Relaxed point defects in CdGeCu2Se4 (I-42m)

Each is one defect in a periodic cell, named by the atoms that it adds and removes. Nearby atoms may have rearranged, and its site needn't be the most stable one. Unless it was free, the lattice is the bulk crystal's, which may come from another functional.

One Ge vacancy (Cd8Cu16Ge7Se32), relaxed in r2SCAN+rVV10:
63
Lattice="-11.4993 0 0 0 -11.4993 0 17.249 17.249 11.0114" pbc="T T T"
Ge -2.874 -8.625 0.002
Cd 0 -5.75 0
Ge -8.625 -2.874 0.002
Cd -5.75 0 0
Cd 0 0 0.084
Se -7.278 -7.278 1.476
Se -1.539 -7.297 1.509
Se -4.222 -4.222 1.476
Se 1.539 -4.202 1.509
Se -1.566 -1.566 1.531
Se -7.297 -1.539 1.509
Se -4.202 1.539 1.509
Se 1.566 1.566 1.531
Cu 2.878 -5.76 2.765
Cu -2.878 -5.739 2.765
Cu -5.739 -2.878 2.765
Cu 0.084 -2.823 2.829
Cu 2.823 -0.084 2.829
Cu -2.823 0.084 2.829
Cu -0.084 2.823 2.829
Cu -5.76 2.878 2.765
Se -1.331 -4.399 4.03
Se 4.405 -4.405 4.035
Se -4.399 -1.331 4.03
Se 4.399 1.331 4.03
Se -4.405 4.405 4.035
Se 1.331 4.399 4.03
Se 1.2 -1.2 4.077
Se -1.2 1.2 4.077
Cd 2.758 -2.758 5.382
Cd -2.758 2.758 5.382
Ge 5.75 0 5.506
Ge 0 5.75 5.506
Ge 5.75 5.75 5.506
Cd 2.758 2.758 5.629
Cd 8.741 8.741 5.629
Se 1.2 1.2 6.935
Se 10.299 10.299 6.935
Se 7.1 1.331 6.982
Se 4.405 4.405 6.976
Se 10.169 4.399 6.982
Se 1.331 7.1 6.982
Se 7.094 7.094 6.976
Se 4.399 10.169 6.982
Cu 11.584 2.823 8.183
Cu 5.76 2.878 8.247
Cu 8.621 5.739 8.247
Cu 2.878 5.76 8.247
Cu 5.739 8.621 8.247
Cu 11.415 8.677 8.183
Cu 8.677 11.415 8.183
Cu 2.823 11.584 8.183
Se 7.278 4.222 9.535
Se 13.039 4.202 9.503
Se 4.222 7.278 9.535
Se 9.96 7.297 9.503
Se 13.066 9.933 9.48
Se 7.297 9.96 9.503
Se 4.202 13.039 9.503
Se 9.933 13.066 9.48
Cd 11.499 11.499 10.928
Ge 8.625 8.625 11.009
Ge 14.373 14.373 11.009
